Relaxed surfaces of GdRuO4 (C2/c)

Miller indices refer to the conventional cell with roughly a = 6.9 Å, b = 11.0 Å, c = 5.0 Å, beta = 129.9°. A slab's termination, or an adsorbate's site, needn't be the most stable one. Unless it was free, the lattice is the bulk crystal's, which may come from another functional.

A (110) slab (12 Gd, 48 O and 12 Ru atoms), relaxed in r2SCAN+rVV10:
72
Lattice="6.3728 0 0 3.1526 9.4657 0 0 0 29.3323" pbc="T T F"
O 4.7 0.611 7.598
O 3.09 5.344 7.598
Ru 3.145 1.066 8.335
Ru 7.907 5.799 8.335
O 1.25 1.691 8.632
O 6.013 6.424 8.632
O 7.105 4.236 8.81
O 5.495 8.969 8.81
O 3.548 2.72 9.002
O 8.311 7.453 9.001
Gd 4.802 4.662 9.156
Gd 3.192 9.395 9.156
O 4.574 0.355 10.45
O 2.963 5.088 10.449
Gd 1.691 2.991 10.462
Gd 6.453 7.724 10.462
O 5.434 3.216 10.954
O 3.824 7.949 10.954
O 0.593 1.079 11.345
O 5.356 5.812 11.345
Ru 4.999 1.546 11.846
Ru 3.389 6.279 11.846
O 3.214 2.012 11.98
O 7.977 6.745 11.98
O 7.478 3.869 12.508
O 5.868 8.602 12.508
Ru 5.71 4.385 12.661
Ru 4.1 9.118 12.661
O 5.317 0.099 13.156
O 3.707 4.832 13.156
O 5.227 2.705 13.574
O 3.617 7.438 13.574
O 1.36 0.918 13.946
O 6.123 5.651 13.946
Gd 2.688 2.893 14
Gd 7.45 7.626 14
Gd 5.99 1.348 15.332
Gd 4.38 6.081 15.332
O 7.317 3.323 15.386
O 5.707 8.056 15.386
O 3.45 1.536 15.758
O 8.213 6.269 15.758
O 3.36 4.142 16.177
O 8.123 8.875 16.177
Ru 7.73 4.589 16.671
Ru 6.12 9.322 16.671
O 1.2 0.372 16.824
O 5.962 5.105 16.824
O 5.463 2.229 17.352
O 3.853 6.962 17.352
Ru 3.679 2.695 17.487
Ru 8.442 7.428 17.487
O 1.712 3.162 17.988
O 6.474 7.895 17.988
O 3.243 1.025 18.378
O 8.006 5.758 18.378
Gd 0.614 1.25 18.871
O 4.104 3.886 18.883
Gd 5.377 5.983 18.871
O 8.867 8.619 18.883
Gd 2.265 4.312 20.176
Gd 7.028 9.045 20.176
O 5.13 1.521 20.331
O 3.52 6.254 20.331
O 1.573 0.005 20.523
O 6.336 4.738 20.523
O 1.054 2.55 20.7
O 5.817 7.283 20.7
Ru 5.533 3.175 20.997
Ru 3.923 7.908 20.997
O 3.977 3.63 21.735
O 8.74 8.363 21.735

A (111) slab (12 Gd, 48 O and 12 Ru atoms), relaxed in r2SCAN+rVV10:
72
Lattice="6.3728 0 0 1.1554 9.1811 0 0 0 30.3041" pbc="T T F"
O 6.3 4.353 7.382
O 4.469 0.925 7.879
O 2.538 5.772 7.942
Ru 7.054 5.743 8.088
O 6.266 7.308 8.178
Gd 5.084 2.736 8.651
O 2.654 3.278 8.99
Gd 4.737 8.741 9.185
Ru 2.97 5.188 9.779
O 4.747 4.693 9.88
O 1.698 0.551 9.994
O 1.025 5.855 10.01
O 3.388 6.976 10.122
O 0.371 2.79 10.35
O 4.138 1.644 10.458
Ru 2.162 2.302 10.547
Gd 1.679 7.998 11.171
O 2.443 4.161 11.434
O 5.512 8.382 11.371
Gd 6.301 4.556 11.679
Ru 4.529 1.121 12.287
O 6.319 0.609 12.419
O 2.539 1.752 12.473
O 4.557 5.683 12.618
O 4.964 2.866 12.704
O 6.982 6.761 12.845
O 3.217 7.949 12.872
Ru 5.004 7.425 13.03
Gd 3.206 3.95 13.631
O 4.067 0.146 13.921
O 0.683 4.336 13.904
Gd 1.536 0.553 14.184
Ru 0.937 6.262 14.741
O 2.712 5.76 14.887
O 5.319 6.914 14.916
O 6.163 1.655 15.149
O 1.355 8.012 15.154
O 2.198 2.752 15.387
O 4.806 3.907 15.415
Ru 6.58 3.404 15.561
Gd 5.981 9.113 16.119
O 2.295 0.339 16.382
O 6.834 5.33 16.399
Gd 4.312 5.717 16.672
Ru 2.513 2.241 17.273
O 4.3 1.717 17.43
O 0.536 2.905 17.458
O 2.553 6.8 17.599
O 2.96 3.983 17.685
O 4.979 7.914 17.83
O 1.198 9.057 17.883
Ru 2.988 8.546 18.016
Gd 1.216 5.11 18.624
O 2.005 1.284 18.932
O 5.075 5.506 18.868
Gd 5.838 1.669 19.131
Ru 5.355 7.364 19.755
O 3.379 8.022 19.845
O 7.146 6.877 19.953
O 4.129 2.691 20.18
O 6.492 3.811 20.293
O 5.819 9.116 20.309
O 2.77 4.973 20.422
Ru 4.547 4.478 20.523
Gd 2.78 0.925 21.117
O 4.863 6.388 21.312
Gd 2.434 6.931 21.652
O 1.251 2.358 22.126
Ru 6.836 3.923 22.215
O 4.98 3.895 22.361
O 3.05 8.741 22.424
O 1.217 5.313 22.92
